Relaxed surfaces of Pd21Ge8IrTe6 (Cm)

Miller indices refer to the conventional cell with roughly a = 6.7 Å, b = 11.6 Å, c = 16.7 Å, beta = 101.7°. A slab's termination, or an adsorbate's site, needn't be the most stable one. Unless it was free, the lattice is the bulk crystal's, which may come from another functional.

A (001) slab (8 Ge, 1 Ir, 21 Pd and 6 Te atoms), relaxed in r2SCAN with the first 18 atoms held:
36
Lattice="6.7067 0 0 3.4178 5.7705 0 0 0 29.567" pbc="T T F"
Ir 4.289 4.242 11.882
Pd 0.933 1.551 11.983
Pd 8.315 5.758 11.983
Ge 3.396 1.988 12.057
Ge 6.684 3.861 12.057
Pd 5.422 2.254 13.744
Ge 3.452 5.71 13.682
Pd 2.637 0 13.763
Pd 2.074 3.501 13.763
Pd 0.904 1.512 15.476
Ge 3.367 1.906 15.467
Ge 6.769 3.845 15.467
Pd 4.305 4.214 15.517
Pd 8.363 5.763 15.476
Pd 5.427 2.246 17.243
Pd 2.071 3.487 17.236
Pd 6.069 5.765 17.236
Ge 6.704 0.004 17.254
Te 3.35 1.712 8.352
Te 6.944 3.761 8.352
Pd 4.408 4.033 8.354
Te 3.423 5.761 9.917
Pd 5.436 2.23 10.202
Pd 2.093 3.436 10.181
Pd 6.102 5.721 10.181
Ge 3.381 1.916 18.888
Ge 6.753 3.837 18.888
Pd 0.914 1.508 19.028
Pd 4.291 4.238 19.02
Pd 8.361 5.752 19.028
Pd 5.427 2.245 20.694
Pd 2.087 3.484 20.696
Pd 6.064 5.751 20.696
Te 3.434 5.741 21.218
Te 3.398 1.898 22.336
Te 6.76 3.814 22.336

A (001) slab (8 Ge, 1 Ir, 21 Pd and 6 Te atoms), relaxed in r2SCAN with the first 18 atoms held:
36
Lattice="6.7067 0 0 3.4178 5.7705 0 0 0 29.2882" pbc="T T F"
Ge 3.452 5.71 12.307
Pd 2.637 0 12.388
Pd 5.422 2.254 12.369
Pd 2.074 3.501 12.388
Pd 0.904 1.512 14.101
Ge 3.367 1.906 14.092
Ge 6.769 3.845 14.092
Pd 4.305 4.214 14.141
Pd 8.363 5.763 14.101
Ge 6.704 0.004 15.878
Pd 5.427 2.246 15.867
Pd 2.071 3.487 15.861
Pd 6.069 5.765 15.861
Ge 3.381 1.915 17.516
Ge 6.754 3.837 17.516
Pd 4.29 4.24 17.616
Pd 0.931 1.515 17.659
Pd 8.346 5.742 17.659
Te 3.409 1.91 7.212
Te 6.744 3.811 7.212
Te 3.47 5.68 8.449
Pd 2.664 0.016 8.846
Pd 5.457 2.193 8.843
Pd 8.753 3.486 8.846
Ir 4.289 4.243 10.536
Pd 0.926 1.549 10.577
Pd 8.32 5.763 10.577
Ge 3.396 1.976 10.7
Ge 6.693 3.855 10.7
Pd 5.386 2.317 19.221
Pd 2.147 3.462 19.329
Pd 6.052 5.687 19.329
Te 3.429 5.751 19.892
Te 3.366 1.807 21.052
Te 6.854 3.795 21.052
Pd 5.83 1.538 21.84

A (001) slab (8 Ge, 1 Ir, 21 Pd and 6 Te atoms), relaxed in RPBE with the first 16 atoms held:
36
Lattice="6.8241 0 0 3.412 5.8801 0 0 0 30.2006" pbc="T T F"
Pd 2.024 0 7.546
Te 3.558 2.081 7.572
Te 6.97 3.799 7.572
Te 0.007 0 9.153
Pd 4.173 0 9.408
Pd 1.402 2.327 9.403
Pd 4.814 3.553 9.403
Ir 1.802 0 11.16
Pd 5.912 1.579 11.209
Pd 2.5 4.301 11.209
Ge 3.368 1.908 11.298
Ge 6.78 3.972 11.298
Ge 0.071 0 12.96
Pd 4.156 0 13.014
Pd 8.151 2.33 13.019
Pd 4.739 3.551 13.019
Pd 1.844 0 14.791
Pd 5.937 1.549 14.771
Ge 3.434 1.968 14.773
Ge 6.846 3.912 14.773
Pd 2.525 4.331 14.771
Ge 0.02 0 16.567
Pd 4.154 0 16.56
Pd 1.354 2.321 16.552
Pd 4.766 3.559 16.552
Ge 3.427 1.959 18.234
Ge 6.84 3.921 18.234
Pd 1.815 0 18.366
Pd 5.939 1.552 18.36
Pd 2.527 4.328 18.36
Pd 4.16 0 20.064
Pd 8.163 2.315 20.071
Pd 4.751 3.565 20.071
Te 0.009 0 20.555
Te 3.407 1.951 21.713
Te 6.819 3.929 21.713

A (001) slab (8 Ge, 1 Ir, 21 Pd and 6 Te atoms), relaxed in RPBE with the first 20 atoms held:
36
Lattice="6.8241 0 0 3.412 5.8801 0 0 0 30.2006" pbc="T T F"
Te 3.419 1.961 5.991
Te 6.831 3.919 5.991
Te 0.007 0 7.15
Pd 4.152 0 7.638
Pd 1.349 2.305 7.635
Pd 4.761 3.575 7.635
Pd 5.936 1.551 9.337
Pd 2.524 4.329 9.337
Pd 1.814 0 9.36
Ge 3.425 1.96 9.462
Ge 6.837 3.92 9.462
Ge 6.817 0 11.141
Pd 4.17 0 11.158
Pd 8.165 2.335 11.152
Pd 4.753 3.545 11.152
Pd 1.839 0 12.895
Pd 5.936 1.552 12.942
Ge 3.431 1.966 12.939
Ge 6.843 3.914 12.939
Pd 2.524 4.328 12.942
Ge 0.061 0 14.74
Pd 4.17 0 14.686
Pd 8.145 2.331 14.692
Pd 4.733 3.549 14.692
Ge 3.378 1.902 16.41
Ge 6.79 3.979 16.41
Ir 1.803 0 16.513
Pd 5.893 1.609 16.501
Pd 2.481 4.271 16.501
Pd 4.17 0 18.287
Pd 1.4 2.314 18.303
Pd 4.812 3.566 18.303
Te 0.005 0 18.533
Te 3.554 2.082 20.128
Te 6.966 3.798 20.128
Pd 2.019 0 20.153

A (001) slab with H added as an adsorbate (8 Ge, 1 H, 1 Ir, 21 Pd and 6 Te atoms), relaxed in RPBE with the first 20 atoms held:
37
Lattice="3.412 5.8801 0 -3.412 5.8801 0 0 0 30.2006" pbc="T T F"
Te 0.007 3.919 5.991
Te 0.007 7.841 5.991
Te -3.405 5.88 7.15
Pd -2.063 3.575 7.635
Pd 0.74 5.88 7.638
Pd -2.063 8.185 7.635
Pd -0.888 1.551 9.337
Pd -0.888 10.209 9.337
Pd -1.598 5.88 9.36
Ge 0.013 3.92 9.462
Ge 0.013 7.84 9.462
Ge 3.405 5.88 11.141
Pd 1.341 2.335 11.152
Pd 0.758 5.88 11.158
Pd 1.341 9.425 11.152
Pd -0.888 1.552 12.942
Ge 0.019 3.914 12.939
Pd -1.573 5.88 12.895
Ge 0.019 7.846 12.939
Pd -0.888 10.208 12.942
Pd -2.06 3.565 14.658
Ge -3.346 5.88 14.748
Pd 0.751 5.88 14.717
Pd -2.06 8.195 14.658
Ge -0.05 4.022 16.441
Ge -0.05 7.738 16.441
Pd -0.862 1.661 16.451
Pd -0.862 10.099 16.451
Ir -1.664 5.88 16.598
Pd 0.839 5.88 18.01
Pd 0.993 2.641 18.409
Pd 0.993 9.119 18.409
Te -3.364 5.88 18.619
Pd -0.936 5.88 20.068
Te -0.65 3.292 20.441
Te -0.65 8.468 20.441
H -0.947 5.88 21.633

A (001) slab with H added as an adsorbate (8 Ge, 1 H, 1 Ir, 21 Pd and 6 Te atoms), relaxed in RPBE with the first 20 atoms held:
37
Lattice="3.412 5.8801 0 -3.412 5.8801 0 0 0 30.2006" pbc="T T F"
Te 0.007 3.919 5.991
Te 0.007 7.841 5.991
Te -3.405 5.88 7.15
Pd -2.063 3.575 7.635
Pd 0.74 5.88 7.638
Pd -2.063 8.185 7.635
Pd -0.888 1.551 9.337
Pd -0.888 10.209 9.337
Pd -1.598 5.88 9.36
Ge 0.013 3.92 9.462
Ge 0.013 7.84 9.462
Ge 3.405 5.88 11.141
Pd 1.341 2.335 11.152
Pd 0.758 5.88 11.158
Pd 1.341 9.425 11.152
Pd -0.888 1.552 12.942
Ge 0.019 3.914 12.939
Pd -1.573 5.88 12.895
Ge 0.019 7.846 12.939
Pd -0.888 10.208 12.942
Pd 1.317 2.333 14.672
Pd 0.761 5.899 14.697
Pd 1.33 9.429 14.704
Ge -3.333 5.894 14.751
Pd 2.468 4.32 16.438
Ge -0.048 7.784 16.365
Pd -0.863 1.646 16.517
Ge -0.025 3.989 16.458
Ir -1.592 5.872 16.549
Pd 0.861 5.926 18.24
Pd -1.957 8.224 18.348
Pd 0.89 9.085 18.374
Te -3.285 5.884 18.601
H -1.484 3.398 19.774
Pd -1.227 5.069 20.032
Te -0.127 7.472 20.331
Te 1.174 4.084 20.376

A (001) slab with H added as an adsorbate (8 Ge, 1 H, 1 Ir, 21 Pd and 6 Te atoms), relaxed in RPBE with the first 20 atoms held:
37
Lattice="3.412 5.8801 0 -3.412 5.8801 0 0 0 30.2006" pbc="T T F"
Te 0.007 3.919 5.991
Te 0.007 7.841 5.991
Te -3.405 5.88 7.15
Pd -2.063 3.575 7.635
Pd 0.74 5.88 7.638
Pd -2.063 8.185 7.635
Pd -0.888 1.551 9.337
Pd -0.888 10.209 9.337
Pd -1.598 5.88 9.36
Ge 0.013 3.92 9.462
Ge 0.013 7.84 9.462
Ge 3.405 5.88 11.141
Pd 1.341 2.335 11.152
Pd 0.758 5.88 11.158
Pd 1.341 9.425 11.152
Pd -0.888 1.552 12.942
Ge 0.019 3.914 12.939
Pd -1.573 5.88 12.895
Ge 0.019 7.846 12.939
Pd -0.888 10.208 12.942
Pd 1.325 2.328 14.709
Ge -3.347 5.877 14.745
Pd 0.75 5.884 14.681
Pd 1.312 9.423 14.686
Ge -0.032 3.964 16.407
Ge -0.043 7.777 16.407
Pd 2.478 4.308 16.509
Ir -1.601 5.847 16.516
Pd 2.47 7.466 16.497
Pd -2.051 8.189 18.195
Pd -2.025 3.529 18.321
Pd 0.713 6.026 18.383
Te -3.395 5.864 18.567
Te 0.213 3.867 20.015
Te -0.094 8.087 20.184
Pd -1.44 5.867 20.328
H -2.288 6.34 21.599

A (001) slab (8 Ge, 1 Ir, 21 Pd and 6 Te atoms), relaxed in RPBE with the first 20 atoms held:
36
Lattice="3.412 5.8801 0 -3.412 5.8801 0 0 0 30.2006" pbc="T T F"
Te 0.007 3.919 5.991
Te 0.007 7.841 5.991
Te -3.405 5.88 7.15
Pd -2.063 3.575 7.635
Pd 0.74 5.88 7.638
Pd -2.063 8.185 7.635
Pd -0.888 1.551 9.337
Pd -0.888 10.209 9.337
Pd -1.598 5.88 9.36
Ge 0.013 3.92 9.462
Ge 0.013 7.84 9.462
Ge 3.405 5.88 11.141
Pd 1.341 2.335 11.152
Pd 0.758 5.88 11.158
Pd 1.341 9.425 11.152
Pd -0.888 1.552 12.942
Ge 0.019 3.914 12.939
Pd -1.573 5.88 12.895
Ge 0.019 7.846 12.939
Pd -0.888 10.208 12.942
Pd 1.338 2.322 14.668
Ge -3.341 5.88 14.739
Pd 0.752 5.88 14.712
Pd 1.338 9.438 14.668
Ge -0.035 3.989 16.435
Ge -0.035 7.771 16.435
Pd -0.895 1.643 16.457
Pd -0.895 10.117 16.457
Ir -1.641 5.88 16.554
Pd 0.797 5.88 18.057
Pd 1.187 2.428 18.346
Pd 1.187 9.332 18.346
Te 3.41 5.88 18.56
Pd -1.125 5.88 19.913
Te -0.36 3.421 20.343
Te -0.36 8.339 20.343

A (001) slab with S added as an adsorbate (8 Ge, 1 Ir, 21 Pd, 1 S and 6 Te atoms), relaxed in RPBE with the first 20 atoms held:
37
Lattice="3.412 5.8801 0 -3.412 5.8801 0 0 0 30.2006" pbc="T T F"
Te 0.007 3.919 5.991
Te 0.007 7.841 5.991
Te -3.405 5.88 7.15
Pd -2.063 3.575 7.635
Pd 0.74 5.88 7.638
Pd -2.063 8.185 7.635
Pd -0.888 1.551 9.337
Pd -0.888 10.209 9.337
Pd -1.598 5.88 9.36
Ge 0.013 3.92 9.462
Ge 0.013 7.84 9.462
Ge 3.405 5.88 11.141
Pd 1.341 2.335 11.152
Pd 0.758 5.88 11.158
Pd 1.341 9.425 11.152
Pd -0.888 1.552 12.942
Ge 0.019 3.914 12.939
Pd -1.573 5.88 12.895
Ge 0.019 7.846 12.939
Pd -0.888 10.208 12.942
Pd 1.312 2.316 14.693
Ge -3.336 5.895 14.744
Pd 0.738 5.896 14.7
Pd 1.353 9.427 14.661
Ge -0.049 3.949 16.352
Pd -0.858 10.128 16.397
Pd 2.425 7.466 16.515
Ge -0.055 7.742 16.535
Ir -1.627 5.865 16.561
Pd 1.219 2.508 18.208
Pd 0.788 5.559 18.191
Pd 1.153 9.398 18.35
Te 0.037 0.114 18.596
Te -0.238 3.797 20.129
Pd -1.13 6.303 20.072
Te -0.401 8.845 20.518
S 0.476 6.947 21.697

A (001) slab with S added as an adsorbate (8 Ge, 1 Ir, 21 Pd, 1 S and 6 Te atoms), relaxed in RPBE with the first 20 atoms held:
37
Lattice="3.412 5.8801 0 -3.412 5.8801 0 0 0 30.2006" pbc="T T F"
Te 0.007 3.919 5.991
Te 0.007 7.841 5.991
Te -3.405 5.88 7.15
Pd -2.063 3.575 7.635
Pd 0.74 5.88 7.638
Pd -2.063 8.185 7.635
Pd -0.888 1.551 9.337
Pd -0.888 10.209 9.337
Pd -1.598 5.88 9.36
Ge 0.013 3.92 9.462
Ge 0.013 7.84 9.462
Ge 3.405 5.88 11.141
Pd 1.341 2.335 11.152
Pd 0.758 5.88 11.158
Pd 1.341 9.425 11.152
Pd -0.888 1.552 12.942
Ge 0.019 3.914 12.939
Pd -1.573 5.88 12.895
Ge 0.019 7.846 12.939
Pd -0.888 10.208 12.942
Pd 1.325 2.301 14.673
Pd -2.058 3.553 14.671
Ge -3.326 5.9 14.744
Pd 0.732 5.92 14.7
Pd -0.914 10.138 16.346
Ge -0.058 3.95 16.392
Pd 2.471 7.494 16.524
Ge -0.03 7.766 16.503
Ir -1.623 5.871 16.575
Pd 0.84 5.647 18.14
Pd -1.99 8.318 18.274
Pd 1.132 9.445 18.319
Te 0.024 0.101 18.583
Pd -1.174 6.082 19.981
Te 0.272 3.914 20.216
Te 0.229 8.232 20.552
S 2.275 3.984 21.769

A (001) slab (8 Ge, 1 Ir, 21 Pd and 6 Te atoms), relaxed in RPBE with the first 20 atoms held:
36
Lattice="3.412 5.8801 0 -3.412 5.8801 0 0 0 30.2006" pbc="T T F"
Te 0.007 3.919 5.991
Te 0.007 7.841 5.991
Te -3.405 5.88 7.15
Pd -2.063 3.575 7.635
Pd 0.74 5.88 7.638
Pd -2.063 8.185 7.635
Pd -0.888 1.551 9.337
Pd -0.888 10.209 9.337
Pd -1.598 5.88 9.36
Ge 0.013 3.92 9.462
Ge 0.013 7.84 9.462
Ge 3.405 5.88 11.141
Pd 1.341 2.335 11.152
Pd 0.758 5.88 11.158
Pd 1.341 9.425 11.152
Pd -0.888 1.552 12.942
Ge 0.019 3.914 12.939
Pd -1.573 5.88 12.895
Ge 0.019 7.846 12.939
Pd -0.888 10.208 12.942
Pd 1.321 2.327 14.696
Ge -3.342 5.89 14.743
Pd 0.757 5.877 14.706
Pd 1.337 9.436 14.663
Ge -0.046 3.966 16.366
Ir -1.624 5.889 16.543
Pd 2.444 7.492 16.499
Ge -0.038 7.763 16.47
Pd -0.856 10.121 16.458
Pd 0.779 5.692 18.171
Pd 1.209 2.484 18.282
Pd -1.995 3.642 18.413
Te -0.005 0.056 18.543
Pd -1.226 6.149 19.963
Te 0.097 3.926 20.249
Te -0.249 8.507 20.292
